Relaxed structures: F-43m SiC(110) on P-421m BaSe3(100)

5 cells of SiC(110) on 2 of BaSe3(100), with [001] along [001]; the film is strained by −2.8% and −5.0% in the plane and +1.1% along its normal. The learned potential PET-MAD placed the film on the substrate, for up to three pairs of terminations. DFT then relaxed up to 6 Å on each side of the interface, with the rest of the substrate held and the rest of the film rigid, and the same atoms of each slab alone.

The interface (14 Ba, 60 C, 42 Se and 60 Si atoms), relaxed in r2SCAN+rVV10:
176
Lattice="4.2286 0 0 0 14.6151 0 0 0 57.6" pbc="T T F"
Se 2.107 2.006 7.021
Se 2.107 9.313 7.021
Se 0.778 3.45 8.319
Se 0.778 10.758 8.319
Ba 0.023 0.088 8.722
Ba 0.023 7.395 8.722
Se 2.08 4.957 9.715
Se 2.08 12.264 9.715
Se 2.173 1.46 10.801
Se 2.173 8.767 10.801
Ba 0.017 3.712 12.116
Ba 0.017 11.02 12.116
Se 3.495 0.042 12.198
Se 3.495 7.349 12.198
Se 2.172 5.91 13.542
Se 2.172 13.218 13.542
Se 2.056 2.256 14.401
Se 2.056 9.564 14.401
Ba 0 0 15.799
Se 0.724 3.654 15.799
Ba 0 7.308 15.799
Se 0.724 10.961 15.799
Se 2.056 5.051 17.196
Se 2.056 12.359 17.196
Se 2.172 1.398 18.055
Se 2.172 8.705 18.055
Se 3.504 0 19.452
Ba 0 3.654 19.452
Se 3.504 7.308 19.452
Ba 0 10.961 19.452
Se 2.172 5.91 20.85
Se 2.172 13.218 20.85
Se 2.056 2.256 21.709
Se 2.056 9.564 21.709
Ba 0 0 23.106
Se 0.724 3.654 23.106
Ba 0 7.308 23.106
Se 0.724 10.961 23.106
Se 2.056 5.051 24.504
Se 2.056 12.359 24.504
Se 2.172 1.398 25.362
Se 2.172 8.705 25.362
Ba 4.221 3.686 26.719
Se 3.447 14.542 26.726
Se 3.451 7.28 26.775
Ba 4.204 10.902 26.808
Se 2.11 13.167 28.248
Se 2.109 5.882 28.293
Se 2.055 2.176 28.723
Se 1.981 9.476 29.015
Se 0.879 3.726 30.049
Ba 4.22 0.262 30.091
Se 0.777 11.136 30.203
Ba 4.157 7.465 30.284
Se 2.957 12.191 32.142
Se 2.912 3.471 32.178
C 0.389 0.494 33.247
C 0.344 6.292 33.295
C 0.326 9.277 33.306
Si 1.317 10.775 33.442
Si 1.323 2.011 33.497
Si 1.328 4.797 33.519
C 0.179 12.204 33.521
Si 1.349 13.606 33.493
C 0.15 3.405 33.556
Si 1.203 7.794 33.639
Si 3.537 0.493 34.882
Si 3.525 6.302 34.906
Si 3.521 9.285 34.895
C 2.396 1.938 35.014
C 2.389 4.87 35.039
C 2.462 7.792 34.954
C 2.384 10.726 34.986
C 2.409 13.655 35.01
Si 3.452 3.404 35.116
Si 3.462 12.184 35.087
C 0.27 0.487 36.526
C 0.285 6.341 36.526
Si 1.389 7.798 36.542
C 0.282 9.255 36.519
Si 1.375 1.928 36.572
C 0.303 3.408 36.603
Si 1.373 4.887 36.586
Si 1.377 10.705 36.559
C 0.304 12.181 36.585
Si 1.378 13.661 36.565
Si 3.495 0.486 38.104
C 2.405 1.945 38.119
Si 3.491 3.408 38.135
C 2.41 4.877 38.123
Si 3.499 6.339 38.102
C 2.404 7.797 38.104
Si 3.502 9.255 38.098
C 2.408 10.714 38.109
Si 3.493 12.18 38.126
C 2.404 13.643 38.116
C 0.29 0.488 39.67
Si 1.381 1.949 39.67
C 0.29 3.411 39.67
Si 1.381 4.872 39.67
C 0.29 6.334 39.67
Si 1.381 7.795 39.67
C 0.29 9.257 39.67
Si 1.381 10.718 39.67
C 0.29 12.18 39.67
Si 1.381 13.641 39.67
Si 3.495 0.488 41.225
C 2.404 1.949 41.225
Si 3.495 3.411 41.225
C 2.404 4.872 41.225
Si 3.495 6.334 41.225
C 2.404 7.795 41.225
Si 3.495 9.257 41.225
C 2.404 10.718 41.225
Si 3.495 12.18 41.225
C 2.404 13.641 41.225
C 0.29 0.488 42.779
Si 1.381 1.949 42.78
C 0.29 3.411 42.779
Si 1.381 4.872 42.78
C 0.29 6.334 42.779
Si 1.381 7.795 42.78
C 0.29 9.257 42.779
Si 1.381 10.718 42.78
C 0.29 12.18 42.779
Si 1.381 13.641 42.78
Si 3.495 0.488 44.334
C 2.404 1.949 44.334
Si 3.495 3.411 44.334
C 2.404 4.872 44.334
Si 3.495 6.334 44.334
C 2.404 7.795 44.334
Si 3.495 9.257 44.334
C 2.404 10.718 44.334
Si 3.495 12.18 44.334
C 2.404 13.641 44.334
C 0.291 0.486 45.882
Si 1.383 1.948 45.891
C 0.291 3.41 45.882
Si 1.383 4.871 45.891
C 0.291 6.333 45.882
Si 1.383 7.794 45.891
C 0.291 9.256 45.882
Si 1.383 10.717 45.891
C 0.291 12.179 45.882
Si 1.383 13.64 45.891
Si 3.491 0.488 47.421
C 2.399 1.95 47.45
Si 3.491 3.411 47.421
C 2.399 4.873 47.45
Si 3.491 6.334 47.421
C 2.399 7.796 47.45
Si 3.491 9.257 47.421
C 2.399 10.719 47.45
Si 3.491 12.18 47.421
C 2.399 13.642 47.45
C 0.306 0.488 48.991
Si 1.384 1.949 49.046
C 0.306 3.411 48.991
Si 1.384 4.872 49.046
C 0.306 6.334 48.991
Si 1.384 7.795 49.046
C 0.306 9.257 48.991
Si 1.384 10.718 49.046
C 0.306 12.18 48.991
Si 1.384 13.641 49.046
Si 3.279 0.489 50.321
Si 3.279 3.412 50.321
Si 3.279 6.335 50.321
Si 3.279 9.258 50.321
Si 3.279 12.181 50.321
C 2.395 1.949 50.593
C 2.395 4.872 50.593
C 2.395 7.795 50.593
C 2.395 10.718 50.593
C 2.395 13.641 50.593

The strained slab of F-43m SiC(110) alone (60 C and 60 Si atoms), relaxed in r2SCAN+rVV10:
120
Lattice="4.2286 0 0 0 14.6151 0 0 0 30.24" pbc="T T F"
C 0.272 0.476 6.504
C 0.272 3.398 6.504
C 0.272 6.322 6.505
C 0.272 9.245 6.505
C 0.272 12.168 6.504
Si 1.181 1.937 6.777
Si 1.181 4.86 6.777
Si 1.181 7.783 6.777
Si 1.181 10.707 6.777
Si 1.181 13.629 6.777
Si 3.504 0.476 8.061
C 2.426 1.937 8.112
Si 3.503 3.399 8.06
C 2.426 4.86 8.112
Si 3.503 6.322 8.06
C 2.426 7.783 8.112
Si 3.503 9.245 8.061
C 2.426 10.707 8.112
Si 3.504 12.168 8.061
C 2.426 13.63 8.112
C 0.288 0.475 9.663
Si 1.38 1.937 9.688
C 0.287 3.397 9.663
Si 1.379 4.86 9.688
C 0.287 6.321 9.663
Si 1.38 7.783 9.688
C 0.287 9.244 9.663
Si 1.379 10.705 9.688
C 0.288 12.167 9.663
Si 1.38 13.629 9.688
Si 3.503 0.475 11.225
C 2.412 1.937 11.233
Si 3.502 3.399 11.226
C 2.411 4.86 11.232
Si 3.502 6.321 11.226
C 2.412 7.783 11.233
Si 3.503 9.244 11.225
C 2.412 10.706 11.233
Si 3.503 12.167 11.225
C 2.412 13.629 11.233
C 0.294 0.476 12.788
Si 1.385 1.938 12.788
C 0.294 3.399 12.788
Si 1.385 4.861 12.788
C 0.294 6.322 12.788
Si 1.385 7.784 12.788
C 0.294 9.245 12.788
Si 1.385 10.707 12.788
C 0.294 12.168 12.788
Si 1.385 13.63 12.788
Si 3.499 0.476 14.342
C 2.408 1.937 14.342
Si 3.499 3.399 14.342
C 2.408 4.86 14.342
Si 3.499 6.322 14.342
C 2.408 7.783 14.342
Si 3.499 9.245 14.342
C 2.408 10.706 14.342
Si 3.499 12.168 14.342
C 2.408 13.629 14.342
C 0.294 0.476 15.897
Si 1.385 1.938 15.897
C 0.294 3.399 15.897
Si 1.385 4.861 15.897
C 0.294 6.322 15.897
Si 1.385 7.784 15.897
C 0.294 9.245 15.897
Si 1.385 10.707 15.897
C 0.294 12.168 15.897
Si 1.385 13.63 15.897
Si 3.499 0.476 17.452
C 2.408 1.937 17.451
Si 3.499 3.399 17.452
C 2.408 4.86 17.451
Si 3.499 6.322 17.452
C 2.408 7.783 17.451
Si 3.499 9.245 17.452
C 2.408 10.706 17.451
Si 3.499 12.168 17.452
C 2.408 13.629 17.451
C 0.295 0.475 19
Si 1.387 1.937 19.008
C 0.295 3.398 19
Si 1.387 4.86 19.008
C 0.295 6.321 19
Si 1.387 7.783 19.008
C 0.295 9.244 19
Si 1.387 10.706 19.008
C 0.295 12.167 19
Si 1.387 13.629 19.008
Si 3.495 0.476 20.539
Si 3.495 3.399 20.539
Si 3.495 6.322 20.539
Si 3.495 9.245 20.539
Si 3.495 12.168 20.539
C 2.402 1.938 20.567
C 2.402 4.861 20.567
C 2.402 7.784 20.567
C 2.402 10.707 20.567
C 2.402 13.63 20.567
C 0.31 0.476 22.108
C 0.31 3.399 22.108
C 0.31 6.322 22.108
C 0.31 9.245 22.108
C 0.31 12.168 22.108
Si 1.388 1.937 22.163
Si 1.388 4.86 22.163
Si 1.388 7.783 22.163
Si 1.388 10.706 22.163
Si 1.388 13.629 22.163
Si 3.283 0.477 23.438
Si 3.283 3.4 23.438
Si 3.283 6.323 23.438
Si 3.283 9.246 23.438
Si 3.283 12.169 23.438
C 2.399 1.937 23.71
C 2.399 4.86 23.71
C 2.399 7.783 23.71
C 2.399 10.706 23.71
C 2.399 13.629 23.71
